Relaxed structures from a DFT study of Mn on Ga's site at the Ga core of the 30° Shockley partial in GaAs (F-43m)

They can include metastable forms and reference structures, such as a clean host or a free molecule. Learned potentials proposed many of the starting structures, and made any amorphous part.

The defect in the dipole's cell (As288Ga287Mn, charge +2, net moment 4 μB), relaxed in r2SCAN:
576
Lattice="21.4436 -19.6645 0.9696 20.3312 19.6645 -0.8532 0 0 16.0337" pbc="T T T"
As 12.493 9.402 -0.356
Ga 28.723 10.223 -0.285
As 17.194 6.133 -0.181
Ga 26.453 6.946 -0.198
As 19.486 9.396 -0.167
As 26.424 9.394 -0.209
Ga 14.827 10.209 -0.236
Ga 21.801 10.209 -0.161
As 14.852 12.672 -0.215
Ga 24.112 13.479 -0.158
As 21.913 2.852 -0.058
Ga 17.26 3.681 -0.111
Ga 24.214 3.673 -0.081
As 24.151 6.125 -0.143
Ga 19.513 6.942 -0.147
As 21.803 12.664 -0.132
Ga 17.182 13.485 -0.142
As 17.245 15.945 -0.059
As 24.136 15.933 -0.087
Ga 19.578 16.777 -0.034
As 12.97 -0.457 0.143
As 19.733 -0.414 0.079
Ga 15.216 0.413 0.059
Ga 22.036 0.401 0.069
Ga 19.872 -2.865 0.187
Ga 12.989 -2.917 0.286
Ga 26.871 -2.87 0.262
As 29.297 -6.945 0.412
As 31.656 -3.596 0.424
Ga 10.73 -6.303 0.465
Ga 31.623 -6.082 0.507
As 10.758 -3.895 0.471
As 8.393 -7.007 0.592
Ga 6.099 -2.9 0.711
Ga 34.039 -2.857 0.803
As 6.139 -0.427 0.851
Ga 3.901 0.443 0.956
Mn 32.062 0.628 0.967
As 34.281 -0.419 1.091
As 41.216 -0.423 1.092
Ga 38.925 0.413 1.151
As 4.22 2.884 1.194
Ga 6.583 3.684 1.261
Ga 34.51 3.784 1.438
As 6.637 6.141 1.368
As 34.543 6.216 1.509
As 32.234 2.991 1.642
Ga 8.983 6.922 1.56
Ga 11.327 10.24 1.623
As 11.428 2.807 1.683
As 13.689 6.128 1.725
Ga 29.912 6.995 1.683
As 29.895 9.434 1.699
As 9.582 -0.622 1.76
Ga 13.744 3.671 1.802
Ga 27.664 3.696 1.847
As 27.621 6.146 1.8
Ga 16.016 6.943 1.808
As 15.999 9.4 1.782
As 22.959 9.391 1.84
Ga 18.323 10.211 1.834
Ga 25.267 10.205 1.803
As 25.261 12.655 1.828
As 18.434 2.857 1.918
As 25.379 2.855 1.929
Ga 20.744 3.672 1.932
As 20.678 6.125 1.866
Ga 22.988 6.939 1.858
As 18.338 12.669 1.863
Ga 20.657 13.486 1.882
Ga 23.025 16.774 1.945
As 20.709 15.943 1.961
As 16.281 -0.416 2.119
As 23.232 -0.42 2.075
As 30.161 -0.408 2.127
Ga 11.766 0.394 2.076
Ga 18.578 0.408 2.08
Ga 25.533 0.403 2.053
As 18.735 -16.787 2.187
Ga 21.049 -15.956 2.16
As 21.11 -13.501 2.243
As 21.05 -3.683 2.199
Ga 16.412 -2.868 2.22
Ga 23.364 -2.872 2.207
Ga 16.517 -12.653 2.292
Ga 23.431 -12.685 2.256
As 16.511 -10.207 2.326
As 23.452 -10.229 2.289
Ga 18.821 -9.398 2.286
Ga 25.777 -9.421 2.336
As 25.768 -6.964 2.315
As 18.796 -6.947 2.274
Ga 14.159 -6.157 2.349
Ga 21.109 -6.136 2.262
As 14.119 -3.703 2.305
As 28.056 -3.698 2.304
Ga 28.093 -6.155 2.39
Ga 9.556 -3.01 2.402
Ga 30.371 -2.841 2.35
As 30.448 -10.267 2.49
Ga 11.878 -9.437 2.46
As 11.863 -6.996 2.49
As 32.788 -6.947 2.545
Ga 7.233 -6.199 2.609
Ga 35.127 -6.165 2.748
As 7.25 -3.756 2.661
Ga 7.493 0.414 2.739
As 35.179 -3.7 2.825
Ga 37.526 -2.884 2.915
As 2.832 -0.425 2.965
Ga 0.55 0.422 3.021
As 37.697 -0.417 3.115
Ga 35.409 0.456 3.123
As 7.797 2.826 3.254
As 35.607 2.904 3.418
Ga 33.386 6.984 3.541
Ga 10.172 3.582 3.609
Ga 31.058 3.775 3.637
As 10.164 6.067 3.597
As 31.069 6.208 3.675
Ga 12.492 6.924 3.704
As 12.493 9.399 3.654
Ga 28.735 10.228 3.716
As 14.929 2.852 3.85
As 17.189 6.124 3.829
Ga 26.457 6.953 3.808
As 19.488 9.394 3.84
As 26.431 9.403 3.798
Ga 14.824 10.214 3.774
Ga 21.804 10.21 3.848
As 14.843 12.681 3.796
Ga 24.129 13.488 3.849
As 21.917 2.853 3.947
As 28.809 2.885 3.865
Ga 17.254 3.67 3.902
Ga 24.215 3.675 3.924
As 24.156 6.127 3.862
Ga 19.51 6.938 3.862
As 21.815 12.668 3.874
Ga 17.174 13.489 3.865
As 17.228 15.95 3.946
As 24.181 15.947 3.918
Ga 28.929 0.44 4.029
Ga 19.558 16.776 3.973
As 19.769 -0.419 4.075
As 26.661 -0.428 4.102
Ga 15.06 0.408 4.093
Ga 22.062 0.402 4.062
As 22.187 -16.783 4.159
Ga 17.592 -15.951 4.204
Ga 24.516 -15.953 4.174
As 17.58 -3.691 4.221
As 24.539 -3.692 4.236
Ga 19.883 -2.871 4.193
As 12.735 -0.437 4.198
As 17.643 -13.495 4.285
As 24.585 -13.5 4.264
Ga 19.957 -12.678 4.254
Ga 26.918 -12.691 4.332
As 19.97 -10.222 4.288
Ga 15.351 -9.413 4.343
Ga 22.288 -9.41 4.29
As 15.329 -6.965 4.337
As 22.27 -6.954 4.276
Ga 17.634 -6.143 4.28
Ga 24.592 -6.149 4.304
Ga 12.943 -2.885 4.298
Ga 26.861 -2.88 4.273
As 13.049 -10.245 4.429
As 26.949 -10.231 4.355
As 29.29 -6.952 4.422
As 31.629 -3.62 4.426
Ga 29.283 -9.424 4.468
Ga 10.672 -6.14 4.481
Ga 31.62 -6.105 4.519
As 10.639 -3.662 4.494
As 8.384 -6.99 4.598
Ga 6.17 -2.902 4.713
Ga 33.989 -2.885 4.822
As 6.416 -0.439 4.809
Ga 4.091 0.416 4.927
As 34.265 -0.419 5.147
As 41.126 -0.421 5.1
Ga 38.834 0.422 5.154
As 4.251 2.872 5.192
Ga 6.6 3.674 5.255
As 6.648 6.135 5.365
Ga 34.535 3.768 5.47
As 34.533 6.202 5.535
Ga 32.187 0.657 5.614
Ga 8.988 6.922 5.562
Ga 11.328 10.241 5.633
As 11.388 2.783 5.714
As 32.212 3.04 5.67
As 13.678 6.11 5.738
Ga 29.906 6.993 5.696
As 29.893 9.432 5.703
Ga 13.725 3.647 5.819
As 27.614 6.148 5.81
Ga 16.008 6.933 5.816
As 15.996 9.393 5.787
As 22.959 9.388 5.848
Ga 18.321 10.208 5.839
Ga 25.266 10.199 5.812
As 25.256 12.648 5.841
As 18.44 2.855 5.924
As 25.367 2.854 5.939
Ga 20.749 3.671 5.939
Ga 27.649 3.701 5.868
As 20.681 6.123 5.873
Ga 22.99 6.936 5.865
As 18.339 12.667 5.863
Ga 20.659 13.487 5.883
Ga 23.031 16.782 5.935
As 20.715 15.945 5.954
As 16.306 -0.422 6.067
As 23.197 -0.426 6.094
As 30.112 -0.419 6.088
Ga 18.598 0.406 6.053
Ga 25.483 0.402 6.077
As 18.712 -16.784 6.198
Ga 21.034 -15.953 6.169
As 21.043 -3.688 6.214
Ga 16.414 -2.874 6.213
Ga 23.354 -2.877 6.22
As 21.102 -13.499 6.252
Ga 16.51 -12.662 6.308
Ga 23.424 -12.679 6.266
As 16.505 -10.215 6.342
As 23.45 -10.224 6.298
Ga 18.816 -9.404 6.298
Ga 25.777 -9.416 6.348
As 18.79 -6.952 6.288
As 25.771 -6.957 6.325
Ga 14.163 -6.162 6.342
Ga 21.102 -6.141 6.274
As 14.121 -3.71 6.283
As 28.063 -3.681 6.32
Ga 11.63 0.383 6.272
Ga 11.878 -9.444 6.432
As 11.866 -7.004 6.43
Ga 28.099 -6.146 6.402
Ga 30.4 -2.874 6.383
As 30.45 -10.268 6.497
As 32.787 -6.947 6.56
Ga 7.228 -6.212 6.627
Ga 9.525 -3.009 6.619
As 7.226 -3.773 6.706
Ga 35.123 -6.15 6.761
As 35.16 -3.681 6.848
Ga 37.516 -2.884 6.926
As 2.86 -0.415 6.896
Ga 7.356 0.435 6.936
Ga 0.568 0.423 6.964
As 37.667 -0.418 7.149
As 9.52 -0.616 7.249
Ga 35.377 0.457 7.267
As 7.762 2.852 7.282
As 35.599 2.906 7.465
Ga 10.151 3.601 7.631
As 10.156 6.079 7.608
Ga 33.375 7.005 7.564
Ga 31.047 3.774 7.731
As 31.063 6.21 7.687
Ga 12.489 6.927 7.713
As 12.494 9.401 7.663
Ga 28.724 10.219 7.722
As 17.196 6.131 7.835
Ga 26.453 6.944 7.825
As 19.487 9.395 7.847
As 26.425 9.392 7.808
Ga 14.827 10.213 7.777
As 14.852 12.678 7.795
As 14.95 2.85 7.857
As 28.795 2.888 7.877
Ga 17.262 3.68 7.906
Ga 24.214 3.672 7.942
As 24.151 6.123 7.874
Ga 19.514 6.941 7.868
Ga 21.802 10.208 7.855
As 21.804 12.663 7.881
Ga 17.184 13.487 7.867
Ga 24.113 13.478 7.856
As 17.246 15.946 7.942
As 24.137 15.932 7.926
As 21.914 2.85 7.96
Ga 19.579 16.779 7.972
As 19.732 -0.416 8.095
As 26.655 -0.425 8.087
Ga 15.218 0.412 8.076
Ga 22.035 0.399 8.085
Ga 28.921 0.449 8.057
As 22.191 -16.784 8.154
Ga 17.585 -15.952 8.224
Ga 24.523 -15.956 8.169
As 17.565 -3.684 8.232
As 24.536 -3.692 8.244
Ga 19.871 -2.868 8.204
As 12.972 -0.458 8.16
As 17.64 -13.497 8.299
As 24.588 -13.502 8.263
Ga 19.954 -12.68 8.266
Ga 26.924 -12.7 8.333
As 19.97 -10.225 8.298
Ga 22.287 -9.411 8.3
As 15.315 -6.956 8.349
As 22.271 -6.957 8.284
Ga 17.623 -6.138 8.291
Ga 24.591 -6.148 8.314
Ga 12.989 -2.918 8.303
Ga 26.853 -2.875 8.288
As 13.03 -10.214 8.44
As 26.951 -10.236 8.362
Ga 15.341 -9.407 8.355
As 29.292 -6.949 8.433
Ga 29.284 -9.424 8.476
Ga 10.731 -6.306 8.48
Ga 31.621 -6.096 8.531
As 10.758 -3.897 8.487
As 31.643 -3.61 8.457
As 8.393 -7.011 8.603
Ga 6.1 -2.899 8.724
Ga 34.001 -2.814 8.859
As 6.141 -0.426 8.861
Ga 3.905 0.445 8.962
As 41.206 -0.42 9.083
Ga 38.913 0.417 9.134
As 34.141 -0.361 9.243
As 4.222 2.885 9.207
Ga 6.585 3.685 9.277
As 6.639 6.142 9.384
Ga 34.488 3.761 9.51
As 34.53 6.198 9.545
Ga 8.984 6.923 9.577
Ga 11.329 10.243 9.642
As 11.429 2.806 9.7
As 32.19 3.003 9.708
As 13.69 6.127 9.742
Ga 29.9 7.013 9.702
As 29.89 9.446 9.711
As 9.581 -0.622 9.775
Ga 13.745 3.671 9.819
As 27.619 6.142 9.823
Ga 16.017 6.942 9.822
As 16.001 9.399 9.794
Ga 18.324 10.211 9.847
Ga 25.267 10.205 9.82
As 25.261 12.656 9.844
As 18.435 2.857 9.936
Ga 27.669 3.69 9.907
As 20.678 6.125 9.883
Ga 22.989 6.939 9.877
As 22.959 9.391 9.857
As 18.339 12.668 9.873
Ga 20.659 13.487 9.894
As 25.38 2.855 9.954
Ga 20.745 3.672 9.951
As 20.71 15.944 9.969
Ga 23.027 16.775 9.956
As 16.283 -0.415 10.136
As 23.219 -0.422 10.099
As 30.039 -0.413 10.06
Ga 11.766 0.394 10.092
Ga 18.582 0.408 10.098
Ga 25.513 0.404 10.088
As 18.73 -16.787 10.202
Ga 21.045 -15.955 10.172
As 21.046 -3.686 10.218
Ga 16.413 -2.868 10.237
Ga 23.358 -2.874 10.229
As 21.108 -13.501 10.259
Ga 16.504 -12.662 10.319
Ga 23.43 -12.685 10.273
As 16.506 -10.214 10.346
As 23.451 -10.229 10.306
Ga 18.816 -9.403 10.305
As 18.792 -6.951 10.292
As 25.768 -6.962 10.333
Ga 21.105 -6.139 10.28
As 14.12 -3.703 10.322
As 28.05 -3.689 10.329
Ga 25.776 -9.419 10.354
Ga 14.159 -6.155 10.366
Ga 28.092 -6.147 10.411
Ga 9.556 -3.01 10.418
Ga 30.367 -2.837 10.379
Ga 32.169 0.66 10.401
As 30.45 -10.265 10.508
Ga 11.878 -9.435 10.479
As 11.863 -6.994 10.507
As 32.794 -6.944 10.567
Ga 7.232 -6.199 10.621
As 7.249 -3.755 10.675
Ga 35.135 -6.158 10.76
As 35.194 -3.696 10.835
Ga 7.49 0.413 10.754
Ga 37.549 -2.892 10.926
As 2.839 -0.425 10.967
Ga 0.56 0.424 11.014
As 37.792 -0.436 11.124
Ga 35.514 0.378 11.201
As 7.796 2.825 11.271
As 35.623 2.862 11.453
Ga 10.171 3.582 11.625
As 10.164 6.066 11.613
Ga 33.384 6.999 11.572
Ga 31.088 3.86 11.728
As 31.054 6.271 11.7
Ga 12.492 6.924 11.72
As 12.495 9.399 11.671
Ga 28.73 10.239 11.731
As 17.189 6.126 11.845
Ga 26.458 6.954 11.831
As 26.43 9.404 11.815
Ga 14.827 10.209 11.785
As 14.851 12.671 11.803
As 14.929 2.853 11.867
As 28.85 2.872 11.895
Ga 17.254 3.671 11.918
Ga 24.218 3.675 11.95
As 24.156 6.128 11.881
Ga 19.51 6.94 11.879
As 19.487 9.396 11.857
Ga 21.804 10.212 11.864
As 21.813 12.67 11.891
Ga 17.181 13.481 11.88
Ga 24.127 13.49 11.865
As 24.177 15.949 11.934
As 21.919 2.854 11.968
As 17.243 15.938 11.959
Ga 19.569 16.772 11.986
As 19.771 -0.417 12.097
As 26.657 -0.42 12.127
Ga 15.06 0.409 12.109
Ga 22.063 0.404 12.09
Ga 28.943 0.402 12.099
As 22.189 -16.781 12.168
Ga 17.585 -15.955 12.224
Ga 24.518 -15.951 12.187
As 17.581 -3.688 12.238
Ga 19.883 -2.869 12.212
As 12.735 -0.435 12.215
As 17.646 -13.498 12.304
As 24.588 -13.497 12.279
Ga 19.957 -12.679 12.271
Ga 26.921 -12.687 12.348
As 19.971 -10.223 12.305
Ga 22.288 -9.409 12.307
As 22.271 -6.954 12.293
Ga 17.636 -6.139 12.297
Ga 24.592 -6.146 12.323
As 24.539 -3.691 12.255
Ga 12.943 -2.883 12.314
Ga 26.857 -2.87 12.302
As 13.054 -10.233 12.449
As 26.953 -10.226 12.371
Ga 15.354 -9.406 12.362
As 15.331 -6.959 12.354
As 29.301 -6.939 12.438
As 31.661 -3.584 12.443
Ga 29.287 -9.414 12.484
Ga 10.671 -6.136 12.497
Ga 31.629 -6.074 12.531
As 10.638 -3.658 12.511
As 8.382 -6.982 12.613
Ga 6.168 -2.903 12.729
Ga 34.049 -2.852 12.842
As 6.411 -0.439 12.825
Ga 4.084 0.417 12.942
Ga 32.291 0.667 12.9
As 41.186 -0.428 13.107
As 34.419 -0.435 13.234
Ga 38.915 0.423 13.157
As 4.248 2.873 13.208
Ga 6.598 3.674 13.271
As 6.648 6.135 13.381
Ga 34.528 3.759 13.484
As 34.545 6.199 13.55
Ga 8.988 6.923 13.577
Ga 11.327 10.247 13.647
As 11.387 2.783 13.731
As 32.24 2.997 13.678
Ga 29.892 7.032 13.715
As 29.887 9.462 13.723
Ga 13.724 3.647 13.836
As 13.677 6.11 13.755
As 27.617 6.144 13.828
Ga 16.008 6.933 13.833
As 15.996 9.393 13.804
Ga 25.265 10.202 13.829
As 18.439 2.858 13.942
Ga 27.675 3.688 13.88
As 20.68 6.125 13.891
Ga 22.99 6.938 13.883
As 22.958 9.39 13.866
Ga 18.321 10.208 13.858
As 18.339 12.667 13.885
As 25.255 12.651 13.859
Ga 20.659 13.487 13.902
As 25.381 2.858 13.96
Ga 20.747 3.673 13.956
As 20.713 15.945 13.976
Ga 23.03 16.781 13.956
As 16.306 -0.42 14.084
As 23.209 -0.421 14.12
As 30.305 -0.334 14.096
Ga 18.597 0.409 14.072
Ga 25.501 0.407 14.106
As 18.73 -16.781 14.208
Ga 21.043 -15.949 14.182
As 21.046 -3.684 14.231
Ga 16.415 -2.871 14.23
Ga 23.358 -2.873 14.238
As 21.111 -13.495 14.267
Ga 16.514 -12.657 14.323
Ga 23.43 -12.674 14.282
As 23.457 -10.218 14.314
Ga 18.82 -9.4 14.315
As 18.793 -6.948 14.305
As 25.782 -6.947 14.34
Ga 21.106 -6.138 14.291
As 14.122 -3.706 14.3
As 28.092 -3.659 14.33
Ga 11.628 0.383 14.288
As 16.511 -10.21 14.358
Ga 11.878 -9.432 14.449
Ga 25.783 -9.407 14.364
As 11.866 -6.994 14.446
Ga 14.164 -6.156 14.359
Ga 28.111 -6.124 14.415
Ga 30.421 -2.788 14.38
As 30.452 -10.265 14.512
As 32.79 -6.94 14.571
Ga 7.227 -6.212 14.646
Ga 9.524 -3.008 14.636
As 7.224 -3.772 14.724
Ga 35.135 -6.173 14.772
As 35.198 -3.717 14.847
Ga 37.546 -2.893 14.942
As 2.866 -0.416 14.922
Ga 0.575 0.423 14.995
Ga 7.35 0.434 14.955
As 37.811 -0.437 15.152
Ga 35.551 0.413 15.243
As 9.517 -0.615 15.267
As 7.759 2.852 15.299
As 35.634 2.884 15.46
Ga 10.149 3.6 15.648
As 10.155 6.078 15.624
Ga 33.38 7.019 15.565
Ga 31.094 3.807 15.712
As 31.067 6.237 15.682
Ga 12.488 6.928 15.729
As 14.949 2.851 15.873
As 28.837 2.887 15.889
As 26.715 -0.417 16.102
Ga 29.012 0.43 16.087
As 22.193 -16.782 16.173
Ga 24.524 -15.956 16.188
Ga 17.598 -15.949 16.235
As 17.567 -3.681 16.248
As 17.653 -13.494 16.311
As 24.59 -13.501 16.28
Ga 19.963 -12.676 16.281
Ga 26.925 -12.699 16.349
As 19.977 -10.221 16.314
Ga 22.293 -9.407 16.316
As 22.278 -6.951 16.3
Ga 17.626 -6.134 16.306
Ga 24.598 -6.142 16.328
As 24.549 -3.685 16.258
As 26.953 -10.234 16.378
Ga 15.346 -9.4 16.369
As 15.318 -6.951 16.365
As 13.034 -10.202 16.453
Ga 29.286 -9.421 16.49
